Relaxed point defects in PbBiO2Cl (Cmcm)

Each is one defect in a periodic cell, named by the atoms that it adds and removes. Nearby atoms may have rearranged, and its site needn't be the most stable one. Unless it was free, the lattice is the bulk crystal's, which may come from another functional.

O in place of one Bi atom (Bi11Cl12O25Pb12, charge -2, atomic moments summing to 0.8 μB), loosely relaxed in r2SCAN:
60
Lattice="0 0 -11.1839 8.4732 -6.2508 -5.592 -8.4732 -6.2508 -5.592" pbc="T T T"
Cl -0.008 -9.172 -18.143
O 4.271 -6.232 -16.758
O 7.354 -6.698 -16.531
Cl 2.781 -9.376 -15.395
Pb -5.77 -7.561 -15.388
Pb 0.021 -7.569 -15.379
Bi -2.813 -5.102 -15.407
Bi 2.87 -5.127 -15.37
Bi -0.007 -11.337 -15.344
Cl -2.799 -9.435 -15.315
Pb 5.623 -7.675 -15.133
O -4.151 -6.201 -14.041
O -1.479 -6.22 -13.987
O 1.49 -6.23 -13.986
O 4.144 -6.241 -13.957
O -7.003 -6.42 -13.88
O 6.927 -6.477 -13.72
Pb -5.785 -4.905 -12.745
Cl 2.823 -3.182 -12.68
Cl -0.004 -9.061 -12.625
Bi 2.796 -7.365 -12.558
Bi -2.853 -7.304 -12.618
Pb 5.746 -4.958 -12.599
Pb -0.011 -4.937 -12.585
Cl -2.788 -3.085 -12.556
O -1.513 -6.259 -11.182
O 1.471 -6.257 -11.184
O 4.177 -6.28 -11.167
O -4.211 -6.181 -11.248
O -7.173 -6.113 -11.2
O 7.13 -6.212 -11.029
O -1.206 -11.597 -10.884
Pb -5.635 -7.524 -9.892
Cl 2.889 -9.26 -9.828
Cl -2.916 -9.164 -9.783
Pb -0.019 -7.674 -9.779
Bi 2.826 -5.156 -9.801
Bi -2.854 -5.149 -9.809
Cl 0.008 -3.264 -9.759
Pb 5.696 -7.54 -9.723
O -7.108 -6.26 -8.502
O -4.199 -6.257 -8.421
O 1.539 -6.295 -8.392
O -1.499 -6.242 -8.39
O 4.222 -6.186 -8.373
O 7.187 -6.195 -8.204
Bi 2.91 -7.355 -6.96
Bi -2.84 -7.338 -7.004
Pb 0.026 -4.959 -7.005
Pb 5.617 -4.817 -7.02
Cl 2.869 -3.222 -6.993
Bi 0.034 -1.099 -7.009
Pb -5.703 -4.94 -6.934
Cl -2.821 -3.189 -6.93
O -6.91 -6.466 -5.836
O 1.559 -6.252 -5.593
O -4.127 -6.175 -5.622
O -1.459 -6.249 -5.595
Cl 0.045 -3.273 -4.206
Bi 0.201 -1.223 -1.504

O in place of one Bi atom (Bi11Cl12O25Pb12, charge -4, atomic moments summing to 0.9 μB), loosely relaxed in r2SCAN:
60
Lattice="0 0 -11.1839 8.4732 -6.2508 -5.592 -8.4732 -6.2508 -5.592" pbc="T T T"
Cl 0.002 -9.229 -18.165
O 6.953 -6.388 -16.859
O -7.038 -6.406 -16.843
O -1.481 -6.281 -16.771
O 1.451 -6.286 -16.785
O -4.146 -6.258 -16.732
O 4.103 -6.28 -16.73
Cl -2.898 -9.43 -15.392
Pb -0.024 -7.615 -15.403
Bi -2.832 -5.147 -15.357
Bi -0.045 -11.363 -15.346
Cl 2.753 -9.407 -15.29
Pb -5.808 -7.554 -15.34
Pb 5.748 -7.541 -15.317
Bi 2.809 -5.156 -15.347
O -1.509 -6.306 -13.97
O 1.452 -6.321 -13.969
O -4.178 -6.225 -13.972
O 4.206 -6.15 -14.022
O -6.998 -6.428 -13.785
O 7.003 -6.418 -13.805
Cl -0.439 -9.244 -12.826
Pb 5.735 -4.97 -12.666
Bi -2.902 -7.398 -12.592
Pb -5.764 -4.991 -12.599
Pb -0.028 -4.984 -12.576
Cl 2.789 -3.233 -12.589
Bi 2.824 -7.418 -12.535
Cl -2.801 -3.246 -12.534
O 1.527 -9.067 -11.376
O -4.244 -6.3 -11.162
O -1.537 -6.335 -11.181
O 1.49 -6.252 -11.172
O 4.19 -6.294 -11.108
O -7.193 -6.243 -11.096
O 7.124 -6.233 -11.122
Pb 0.078 -7.796 -9.882
Cl -2.964 -9.325 -9.778
Bi -2.876 -5.216 -9.771
Cl -0.011 -3.275 -9.774
Pb -5.741 -7.561 -9.725
Pb 5.714 -7.564 -9.74
Bi 2.86 -5.193 -9.743
Cl 3.184 -9.417 -9.493
O 1.509 -6.362 -8.404
O -4.211 -6.327 -8.396
O -7.209 -6.2 -8.364
O 7.114 -6.211 -8.374
O 4.182 -6.301 -8.331
O -1.553 -6.246 -8.339
Bi -2.864 -7.375 -6.971
Pb -0.022 -4.995 -7.007
Bi -0.015 -1.128 -7.01
Bi 2.826 -7.412 -6.943
Pb 5.677 -4.982 -6.869
Cl -2.848 -3.223 -6.899
Cl 2.786 -3.228 -6.931
Pb -5.808 -4.938 -6.822
Cl -0.022 -3.339 -4.169
Bi -0.044 -1.095 -1.272

O in place of one Pb atom (Bi12Cl12O25Pb11, charge +2), loosely relaxed in r2SCAN:
60
Lattice="0 0 -11.1839 8.4732 -6.2508 -5.592 -8.4732 -6.2508 -5.592" pbc="T T T"
Bi -0.062 -11.278 -20.986
Cl -0.019 -9.386 -18.13
O -4.218 -6.302 -16.778
O 1.437 -6.281 -16.745
Bi 0.019 -11.402 -15.397
Cl 2.895 -9.6 -15.389
Cl -2.843 -9.258 -15.402
Pb -5.778 -7.599 -15.394
Pb -0.039 -7.585 -15.371
Pb 5.662 -7.538 -15.394
Bi -2.867 -5.179 -15.385
Bi 2.819 -5.153 -15.375
O -4.21 -6.325 -14.019
O 1.44 -6.286 -13.992
O -7.189 -6.193 -14.006
O 4.124 -6.249 -13.956
O 7.101 -6.22 -13.998
O -1.513 -6.265 -13.876
Bi -2.949 -7.446 -12.674
Pb -5.726 -4.877 -12.662
Cl -0.027 -9.397 -12.64
Pb 0.102 -4.962 -12.574
Pb 5.664 -4.938 -12.601
Cl -2.811 -3.184 -12.554
Cl 2.845 -2.949 -12.623
Bi 2.819 -7.363 -12.544
O 1.634 -6.101 -11.283
O 4.261 -6.353 -11.155
O -7.132 -6.268 -11.209
O 7.13 -6.274 -11.195
O -4.061 -6.178 -11.232
O -1.359 -6.271 -10.9
Cl -2.907 -9.558 -9.793
Cl 2.948 -9.561 -9.792
Pb -5.668 -7.567 -9.795
Pb 5.681 -7.591 -9.798
O -0.679 -6.74 -9.764
Bi 2.886 -5.177 -9.785
Bi -3.076 -4.927 -9.789
Cl -0.007 -3.131 -9.802
O -1.354 -6.237 -8.629
O 4.256 -6.358 -8.421
O -7.13 -6.258 -8.394
O 7.119 -6.27 -8.422
O -4.087 -6.192 -8.374
O 1.634 -6.068 -8.266
Bi 2.799 -7.361 -7.024
Pb 0.103 -4.922 -6.967
Pb 5.658 -4.934 -6.996
Cl -2.813 -3.155 -7.023
Cl 2.866 -2.921 -6.982
Bi -0.009 -1.097 -7.033
Bi -2.941 -7.421 -6.919
Pb -5.734 -4.877 -6.937
O -1.524 -6.275 -5.69
O -7.197 -6.203 -5.588
O 4.115 -6.248 -5.628
O 7.091 -6.204 -5.613
Cl 0.052 -3.221 -4.185
Bi -0.017 -1.089 -1.392

O in place of one Pb atom (Bi12Cl12O25Pb11, charge -2), loosely relaxed in r2SCAN:
60
Lattice="0 0 -11.1839 8.4732 -6.2508 -5.592 -8.4732 -6.2508 -5.592" pbc="T T T"
Bi -0.021 -11.317 -20.974
Cl 0.018 -9.448 -18.135
O 1.43 -6.336 -16.782
O 4.103 -6.298 -16.816
O -1.473 -6.319 -16.625
Bi 0.03 -11.398 -15.378
Cl -2.812 -9.474 -15.394
Cl 2.78 -9.448 -15.37
Pb -5.657 -7.55 -15.365
Pb 5.643 -7.551 -15.387
Bi 2.789 -5.186 -15.42
Pb 0.002 -7.635 -15.345
Bi -2.804 -5.185 -15.27
O -4.171 -6.299 -13.969
O 1.454 -6.305 -14.031
O -7.129 -6.186 -13.983
O 4.121 -6.242 -13.977
O 7.136 -6.237 -13.995
O -1.493 -6.286 -13.802
Cl -0.013 -9.616 -12.654
Pb -5.587 -4.944 -12.573
Pb 0.091 -4.866 -12.598
Pb 5.66 -4.925 -12.574
Cl -2.812 -2.997 -12.563
Cl 2.849 -2.966 -12.598
Bi -2.793 -7.528 -12.516
Bi 2.807 -7.335 -12.549
O 1.633 -6.037 -11.335
O -7.069 -6.265 -11.18
O -3.998 -6.27 -11.164
O 4.241 -6.302 -11.17
O 7.171 -6.248 -11.199
O -1.281 -7.16 -11.014
O -1.214 -5.691 -10.885
Cl -2.953 -9.699 -9.801
Cl 2.882 -9.542 -9.762
Pb -5.622 -7.604 -9.766
Pb 5.665 -7.62 -9.806
Bi 2.847 -5.137 -9.791
Cl 0.012 -2.976 -9.746
Bi -2.893 -5.045 -9.643
O -7.126 -6.274 -8.385
O -4.253 -6.293 -8.37
O 4.199 -6.328 -8.429
O 7.141 -6.277 -8.406
O 1.562 -6.117 -8.334
O -1.661 -6.012 -8.156
Bi 2.756 -7.383 -7.076
Bi -2.815 -7.324 -6.956
Pb 5.631 -4.971 -7.029
Pb -5.672 -4.91 -6.969
Pb 0.026 -4.944 -7.028
Cl -2.838 -2.953 -7
Cl 2.793 -3.024 -7.003
Bi 0.031 -1.088 -7.009
O -7.146 -6.221 -5.578
O -4.14 -6.207 -5.579
O 7.119 -6.225 -5.599
Cl 0.038 -3.097 -4.227
Bi -0.003 -1.099 -1.39

O in place of one Pb atom (Bi12Cl12O25Pb11, charge -4), loosely relaxed in r2SCAN:
60
Lattice="0 0 -11.1839 8.4732 -6.2508 -5.592 -8.4732 -6.2508 -5.592" pbc="T T T"
Bi -0.002 -10.964 -20.978
Cl -0.009 -9.46 -17.876
O -1.429 -6.292 -16.773
O 1.429 -6.279 -16.776
Bi -0.004 -11.329 -15.379
Cl -2.843 -9.379 -15.372
Cl 2.83 -9.378 -15.379
Pb -0.002 -7.62 -15.373
Pb -5.697 -7.479 -15.385
Pb 5.69 -7.489 -15.381
Bi -2.772 -5.155 -15.38
Bi 2.77 -5.156 -15.379
O -1.438 -6.281 -13.973
O 1.433 -6.285 -13.982
O -4.101 -6.239 -13.972
O 4.091 -6.233 -13.958
O -7.037 -6.199 -13.882
O 7.013 -6.224 -13.875
Cl -0.014 -9.465 -12.826
Pb -5.652 -4.917 -12.571
Pb 5.642 -4.921 -12.568
Cl -2.819 -3.024 -12.583
Cl 2.81 -3.016 -12.576
Bi -2.776 -7.324 -12.53
Bi 2.762 -7.329 -12.528
Pb -0.009 -4.917 -12.513
O -1.595 -6.063 -11.256
O 1.582 -6.056 -11.269
O -4.229 -6.286 -11.166
O 4.214 -6.304 -11.153
O -7.141 -6.219 -11.159
O 7.134 -6.212 -11.165
Cl -3.148 -9.595 -9.796
Cl 3.198 -9.607 -9.796
Pb -5.69 -7.587 -9.789
Pb 5.686 -7.593 -9.79
Bi -2.865 -5.106 -9.79
Bi 2.853 -5.118 -9.786
Cl 0.001 -3.073 -9.785
O 0.086 -9.001 -9.72
O -4.216 -6.305 -8.423
O 4.211 -6.301 -8.412
O -7.138 -6.213 -8.417
O 7.137 -6.227 -8.423
O 1.577 -6.063 -8.314
O -1.595 -6.04 -8.299
Pb 0.003 -4.91 -7.056
Bi -2.759 -7.335 -7.045
Bi 2.753 -7.327 -7.045
Pb -5.649 -4.927 -7.011
Pb 5.643 -4.938 -7.009
Cl -2.808 -3.015 -6.996
Cl 2.812 -3.008 -7.005
Bi -0.005 -1.025 -7.026
O -7.017 -6.232 -5.707
O 7.007 -6.247 -5.718
O -4.089 -6.233 -5.621
O 4.09 -6.249 -5.603
Cl -0.002 -3.167 -4.194
Bi -0.002 -1.039 -1.374

O in place of one Pb atom (Bi12Cl12O25Pb11, charge +1, atomic moments summing to 0.9 μB), loosely relaxed in r2SCAN:
60
Lattice="0 0 -11.1839 8.4732 -6.2508 -5.592 -8.4732 -6.2508 -5.592" pbc="T T T"
Bi -0.081 -11.273 -20.98
Cl 0.01 -9.382 -18.14
O -4.253 -6.324 -16.755
O 1.463 -6.266 -16.753
Bi 0.022 -11.39 -15.386
Cl 2.95 -9.629 -15.382
Cl -2.869 -9.235 -15.388
Pb -5.823 -7.605 -15.384
Pb 0.004 -7.596 -15.382
Pb 5.655 -7.531 -15.389
Bi -2.878 -5.182 -15.385
Bi 2.842 -5.147 -15.383
O -4.244 -6.34 -14.025
O 1.464 -6.271 -14.011
O 4.14 -6.253 -13.967
O -7.199 -6.173 -13.993
O 7.087 -6.21 -13.992
O -1.547 -6.27 -13.901
Bi -2.961 -7.448 -12.708
Pb -5.732 -4.872 -12.662
Cl 0.003 -9.378 -12.63
Pb 0.149 -4.914 -12.625
Pb 5.64 -4.934 -12.577
Cl 2.825 -2.961 -12.625
Bi 2.816 -7.358 -12.529
Cl -2.82 -3.162 -12.538
O 1.614 -6.087 -11.289
O -7.106 -6.268 -11.189
O 4.242 -6.332 -11.165
O -4.042 -6.185 -11.237
O 7.155 -6.228 -11.196
O -1.327 -6.314 -10.892
Cl 2.9 -9.56 -9.792
Cl -2.887 -9.526 -9.797
Pb -5.674 -7.581 -9.79
Pb 5.668 -7.621 -9.792
O -0.699 -6.801 -9.783
Bi 2.874 -5.149 -9.79
Bi -3.082 -4.916 -9.79
Cl -0.02 -3.164 -9.786
O -1.324 -6.3 -8.675
O -7.109 -6.258 -8.389
O 4.241 -6.33 -8.418
O -4.049 -6.198 -8.36
O 7.155 -6.241 -8.406
O 1.612 -6.093 -8.295
Bi 2.814 -7.359 -7.051
Cl -2.823 -3.17 -7.056
Pb 0.151 -4.916 -6.961
Pb 5.639 -4.934 -7.016
Cl 2.824 -2.954 -6.958
Bi -0.024 -1.074 -7.013
Bi -2.97 -7.451 -6.876
Pb -5.738 -4.874 -6.922
O -1.557 -6.287 -5.67
O 4.14 -6.257 -5.615
O -7.203 -6.189 -5.585
O 7.083 -6.198 -5.609
Cl 0.095 -3.231 -4.2
Bi -0.027 -1.076 -1.394

O in place of one Pb atom (Bi12Cl12O25Pb11, charge -1, atomic moments summing to 0.9 μB), loosely relaxed in r2SCAN:
60
Lattice="0 0 -11.1839 8.4732 -6.2508 -5.592 -8.4732 -6.2508 -5.592" pbc="T T T"
Bi -0.048 -11.294 -20.969
Cl 0.019 -9.383 -18.154
O 1.444 -6.335 -16.769
O 4.122 -6.301 -16.815
O -1.484 -6.332 -16.621
Bi 0.022 -11.398 -15.371
Cl 2.811 -9.484 -15.375
Cl -2.835 -9.411 -15.382
Pb -5.715 -7.559 -15.401
Pb 0.01 -7.634 -15.35
Pb 5.641 -7.56 -15.391
Bi 2.807 -5.18 -15.442
Bi -2.808 -5.183 -15.289
O -4.201 -6.336 -13.984
O 1.449 -6.252 -14.024
O -7.144 -6.169 -13.981
O 4.126 -6.233 -13.986
O 7.121 -6.232 -13.987
O -1.524 -6.282 -13.786
Cl -0.02 -9.585 -12.65
Bi -2.902 -7.533 -12.623
Bi 2.831 -7.333 -12.552
Pb -5.634 -4.922 -12.597
Pb 5.66 -4.926 -12.576
Pb 0.171 -4.846 -12.635
Cl 2.799 -2.999 -12.628
Cl -2.812 -3.049 -12.545
O 1.654 -6.031 -11.341
O -7.065 -6.252 -11.178
O -3.909 -6.279 -11.17
O 4.26 -6.319 -11.169
O 7.177 -6.246 -11.189
O -1.068 -7.139 -11.14
O -1.044 -5.875 -10.706
Cl -2.891 -9.582 -9.784
Pb -5.646 -7.606 -9.757
Pb 5.659 -7.634 -9.792
Bi 2.859 -5.147 -9.778
Cl 2.847 -9.525 -9.748
Cl 0.009 -3.053 -9.741
Bi -2.956 -5.035 -9.61
O -7.149 -6.284 -8.383
O -4.283 -6.259 -8.379
O 4.206 -6.336 -8.426
O 7.124 -6.261 -8.399
O 1.561 -6.117 -8.333
O -1.671 -6.031 -8.175
Bi 2.757 -7.385 -7.071
Pb 5.622 -4.958 -7.013
Pb 0.026 -4.944 -7.046
Cl -2.852 -3.017 -7.003
Cl 2.823 -2.979 -7.013
Bi 0.022 -1.07 -7.008
Bi -2.832 -7.327 -6.939
Pb -5.71 -4.888 -6.945
O -7.174 -6.213 -5.581
O -4.163 -6.204 -5.578
O 7.094 -6.215 -5.594
Cl 0.058 -3.166 -4.172
Bi -0.038 -1.092 -1.382

O in place of one Pb atom (Bi12Cl12O25Pb11, charge -3, atomic moments summing to 0.9 μB), relaxed in r2SCAN:
60
Lattice="0 0 -11.1839 8.4732 -6.2508 -5.592 -8.4732 -6.2508 -5.592" pbc="T T T"
Bi -0.003 -11.281 -20.976
Cl -0.006 -9.454 -17.875
O -1.444 -6.278 -16.774
O 1.449 -6.266 -16.781
Bi -0.004 -11.332 -15.378
Cl -2.845 -9.406 -15.378
Cl 2.834 -9.4 -15.377
Pb 0.001 -7.599 -15.372
Pb -5.63 -7.522 -15.381
Pb 5.628 -7.523 -15.382
Bi -2.772 -5.137 -15.38
Bi 2.775 -5.137 -15.381
O -1.451 -6.264 -13.97
O 1.452 -6.265 -13.98
O -4.113 -6.231 -13.969
O 4.111 -6.223 -13.965
O -7.096 -6.201 -13.944
O 7.086 -6.212 -13.946
Cl -0.009 -9.473 -12.843
Pb -5.654 -4.896 -12.576
Pb 5.646 -4.898 -12.575
Cl -2.814 -2.982 -12.569
Cl 2.814 -2.978 -12.565
Bi -2.777 -7.315 -12.523
Bi 2.771 -7.315 -12.528
Pb -0.006 -4.921 -12.51
O 1.571 -6.074 -11.261
O -4.221 -6.251 -11.17
O 4.207 -6.263 -11.165
O -7.136 -6.222 -11.181
O 7.128 -6.21 -11.19
O -1.585 -6.072 -11.248
Cl -3.154 -9.566 -9.796
Cl 3.185 -9.571 -9.792
Pb -5.663 -7.572 -9.789
Pb 5.657 -7.575 -9.79
Bi -2.847 -5.095 -9.784
Bi 2.828 -5.106 -9.784
Cl 0 -3.053 -9.786
O 0.049 -9.251 -9.739
O -4.213 -6.271 -8.413
O 4.202 -6.263 -8.407
O -7.134 -6.216 -8.391
O 7.13 -6.228 -8.398
O -1.585 -6.054 -8.306
O 1.564 -6.088 -8.32
Pb 0.002 -4.917 -7.058
Bi -2.768 -7.318 -7.048
Bi 2.766 -7.325 -7.047
Pb -5.65 -4.905 -7.004
Pb 5.645 -4.905 -7.008
Cl -2.81 -2.972 -7.009
Cl 2.81 -2.978 -7.013
Bi -0.005 -1.055 -6.989
O -7.086 -6.22 -5.635
O -4.107 -6.226 -5.614
O 4.109 -6.238 -5.607
O 7.082 -6.216 -5.645
Cl -0.003 -3.123 -4.195
Bi -0.002 -1.064 -1.408

O in place of one Pb atom (Bi12Cl12O25Pb11, charge +3, atomic moments summing to 0.9 μB), loosely relaxed in r2SCAN:
60
Lattice="0 0 -11.1839 8.4732 -6.2508 -5.592 -8.4732 -6.2508 -5.592" pbc="T T T"
Bi 0.003 -11.23 -20.944
Cl 0.001 -9.305 -18.098
O 1.462 -6.353 -16.759
O -4.168 -6.284 -16.794
O 4.171 -6.29 -16.786
O -1.449 -6.382 -16.748
Bi -0.004 -11.378 -15.355
Cl -2.925 -9.413 -15.355
Pb -5.748 -7.559 -15.384
Pb 5.751 -7.548 -15.395
Bi -2.9 -5.162 -15.394
Bi 2.911 -5.155 -15.394
Cl 2.924 -9.424 -15.346
Pb 0.007 -7.712 -15.282
O -4.198 -6.34 -14.021
O 4.208 -6.33 -14.014
O -7.133 -6.157 -13.968
O 7.135 -6.167 -13.983
O -1.512 -6.239 -13.933
O 1.52 -6.243 -13.936
Pb 0 -4.778 -12.953
Bi -2.918 -7.47 -12.689
Bi 2.921 -7.467 -12.694
Cl -2.745 -3.077 -12.67
Cl 0 -9.364 -12.584
Pb -5.676 -4.884 -12.597
Pb 5.675 -4.885 -12.602
Cl 2.757 -3.075 -12.641
O -3.916 -6.253 -11.193
O 3.898 -6.257 -11.184
O -7.11 -6.218 -11.152
O 7.101 -6.204 -11.167
O -1.125 -6.189 -11.08
O 1.109 -6.196 -11.082
O -0.012 -6.656 -10.451
Pb -5.651 -7.57 -9.79
Pb 5.645 -7.566 -9.792
Cl -2.929 -9.571 -9.736
Cl 2.93 -9.576 -9.728
Bi -2.931 -5.06 -9.634
Bi 2.899 -5.072 -9.637
Cl 0.004 -3.531 -8.976
O -7.142 -6.257 -8.371
O -4.226 -6.252 -8.407
O 7.138 -6.275 -8.386
O 4.208 -6.249 -8.402
O 1.59 -6.181 -8.227
O -1.619 -6.133 -8.208
Bi -2.916 -7.437 -6.992
Bi 2.908 -7.443 -6.989
Pb -0.002 -5.459 -6.982
Pb 5.726 -4.877 -6.963
Cl -3.015 -2.983 -7.038
Cl 3.007 -2.979 -7.025
Bi -0.003 -1.034 -6.991
Pb -5.73 -4.874 -6.949
O -7.153 -6.171 -5.559
O 7.152 -6.151 -5.577
Cl 0.003 -3.593 -4.91
Bi -0.003 -1.033 -1.358

Cl in place of one O atom (Bi12Cl13O23Pb12, charge +1), relaxed in r2SCAN:
60
Lattice="0 0 -11.1839 8.4732 -6.2508 -5.592 -8.4732 -6.2508 -5.592" pbc="T T T"
Bi -0.23 -11.301 -20.782
Cl -0.021 -9.409 -18.215
Cl -6.921 -6.283 -16.771
O -1.424 -6.255 -16.772
Bi -0.011 -11.376 -15.411
Cl 2.837 -9.46 -15.437
Cl -2.812 -9.383 -15.369
Pb 0.014 -7.584 -15.371
Pb 5.621 -7.597 -15.402
Bi -2.792 -5.147 -15.39
Bi 2.828 -5.138 -15.378
Pb -5.391 -7.794 -15.143
O -4.131 -6.275 -13.965
O -1.467 -6.259 -13.978
O 4.135 -6.254 -13.984
O 1.466 -6.243 -13.988
O 7.021 -6.277 -13.937
O -7.23 -6.212 -13.934
Cl 0.018 -9.291 -12.581
Bi -2.764 -7.366 -12.551
Bi 2.785 -7.358 -12.59
Pb -5.667 -4.939 -12.604
Pb 0.022 -4.907 -12.589
Cl -2.791 -2.972 -12.609
Pb 5.567 -4.908 -12.542
Cl 2.829 -3.097 -12.548
O -7.119 -6.255 -11.18
O -1.44 -6.25 -11.182
O 4.126 -6.254 -11.185
O -4.122 -6.244 -11.189
O 1.464 -6.247 -11.191
O 7.126 -6.243 -11.192
Cl -2.791 -9.527 -9.763
Cl 2.821 -9.397 -9.82
Pb -5.664 -7.558 -9.764
Pb 0.019 -7.592 -9.783
Pb 5.564 -7.594 -9.837
Bi -2.769 -5.129 -9.817
Bi 2.782 -5.148 -9.784
Cl 0.023 -3.203 -9.782
O -7.228 -6.263 -8.423
O 1.465 -6.265 -8.387
O -4.135 -6.229 -8.41
O -1.469 -6.227 -8.388
O 4.135 -6.238 -8.387
O 7.021 -6.229 -8.449
Pb -5.405 -4.724 -7.208
Bi 2.827 -7.362 -6.996
Bi -2.791 -7.347 -6.983
Pb 0.013 -4.917 -7
Pb 5.623 -4.902 -6.974
Cl -2.813 -3.115 -7.009
Bi -0.012 -1.112 -6.964
Cl 2.835 -3.048 -6.93
O 4.171 -6.253 -5.594
O -4.079 -6.239 -5.601
O 1.504 -6.247 -5.597
O 7.141 -6.247 -5.602
Cl -0.019 -3.082 -4.161
Bi -0.234 -1.205 -1.603

Cl in place of one Bi atom (Bi11Cl13O24Pb12, charge +2), loosely relaxed in r2SCAN:
60
Lattice="0 0 -11.1839 8.4732 -6.2508 -5.592 -8.4732 -6.2508 -5.592" pbc="T T T"
Cl -0.009 -12.238 -20.717
Cl 0.006 -9.231 -18.137
O -4.157 -6.268 -16.768
O 4.172 -6.272 -16.752
Pb -5.548 -7.611 -15.468
Pb 5.541 -7.623 -15.467
Bi 0.004 -11.358 -15.359
Cl -2.838 -9.468 -15.408
Cl 2.853 -9.461 -15.383
Pb -0.004 -7.583 -15.394
Bi -2.836 -5.128 -15.381
Bi 2.846 -5.133 -15.374
O -7.28 -6.264 -14.068
O 7.259 -6.26 -14.107
O -4.228 -6.229 -13.994
O -1.518 -6.233 -13.996
O 1.528 -6.246 -13.995
O 4.228 -6.241 -13.977
Cl -0.011 -9.239 -12.684
Bi 2.826 -7.351 -12.572
Bi -2.834 -7.344 -12.581
Pb -0.002 -4.935 -12.557
Cl -2.889 -3.101 -12.566
Cl 2.893 -3.093 -12.553
Pb -5.596 -4.862 -12.544
Pb 5.586 -4.863 -12.526
O -7.128 -6.292 -11.193
O -1.474 -6.258 -11.207
O 1.473 -6.252 -11.204
O 7.119 -6.265 -11.205
O -4.149 -6.18 -11.173
O 4.145 -6.188 -11.179
Cl -2.889 -9.325 -9.805
Cl 2.885 -9.329 -9.777
Pb -0.002 -7.742 -9.823
Bi -2.756 -5.125 -9.785
Bi 2.754 -5.123 -9.775
Cl 0.003 -3.16 -9.826
Pb -5.55 -7.561 -9.748
Pb 5.552 -7.555 -9.734
O -1.457 -6.28 -8.416
O 1.452 -6.291 -8.413
O -7.127 -6.182 -8.373
O -4.137 -6.191 -8.352
O 7.141 -6.203 -8.384
O 4.133 -6.179 -8.34
Bi -2.779 -7.356 -7.02
Bi 2.776 -7.354 -7.014
Pb 0.001 -4.943 -7.044
Cl -2.782 -2.98 -6.976
Cl 2.774 -2.959 -6.959
Pb -5.672 -4.932 -6.942
Pb 5.688 -4.934 -6.934
Bi -0.009 -1.308 -6.67
O -7.017 -6.283 -5.634
O 7.058 -6.275 -5.625
O -1.495 -6.222 -5.621
O 1.506 -6.205 -5.615
Cl -0.011 -2.986 -4.313
Bi 0.015 -1.053 -1.381

Cl in place of one Bi atom (Bi11Cl13O24Pb12, charge -2), loosely relaxed in r2SCAN:
60
Lattice="0 0 -11.1839 8.4732 -6.2508 -5.592 -8.4732 -6.2508 -5.592" pbc="T T T"
Cl -0.017 -9.182 -18.187
O -6.854 -6.581 -16.97
Cl 2.84 -9.356 -15.38
Pb 0.016 -7.585 -15.411
Bi -2.805 -5.115 -15.409
Bi 2.861 -5.139 -15.386
Bi -0.047 -11.344 -15.313
Cl -2.804 -9.459 -15.342
Pb -5.713 -7.624 -15.328
Pb 5.702 -7.603 -15.226
O 4.158 -6.284 -14.005
O -4.141 -6.201 -14.024
O -1.48 -6.241 -14.011
O 1.487 -6.247 -14.002
O -6.957 -6.527 -13.792
O 6.935 -6.551 -13.689
Cl 0.002 -9.009 -12.72
Pb -5.783 -4.961 -12.699
Cl 2.793 -3.248 -12.667
Bi 2.8 -7.384 -12.601
Bi -2.852 -7.33 -12.621
Pb 5.738 -5.005 -12.606
Pb -0.006 -4.941 -12.608
Cl -2.829 -3.096 -12.582
O -1.533 -6.259 -11.196
O 1.459 -6.282 -11.2
O 4.164 -6.28 -11.194
O -4.227 -6.218 -11.231
O -7.192 -6.136 -11.135
O 7.122 -6.213 -11.038
Cl -0.384 -11.162 -10.206
Cl 2.864 -9.27 -9.819
Cl -3.047 -9.177 -9.777
Pb -0.031 -7.653 -9.811
Pb -5.68 -7.545 -9.831
Bi 2.808 -5.17 -9.823
Bi -2.882 -5.15 -9.809
Cl 0.009 -3.253 -9.777
Pb 5.672 -7.55 -9.73
O -7.194 -6.275 -8.408
O -4.22 -6.256 -8.399
O -1.52 -6.257 -8.416
O 1.494 -6.307 -8.42
O 4.19 -6.193 -8.383
O 7.112 -6.215 -8.258
Bi -2.84 -7.36 -7.005
Bi 2.876 -7.362 -6.986
Pb 0.011 -4.957 -7.024
Pb 5.629 -4.859 -6.98
Cl 2.861 -3.271 -6.956
Cl -2.882 -3.223 -7.007
Pb -5.709 -4.992 -6.89
Bi 0.03 -1.15 -6.949
O -1.467 -6.252 -5.623
O -4.119 -6.219 -5.598
O 1.54 -6.242 -5.623
O 4.245 -6.244 -5.599
O 7.265 -6.106 -5.468
Cl 0.013 -3.27 -4.165
Bi 0.1 -1.157 -1.369
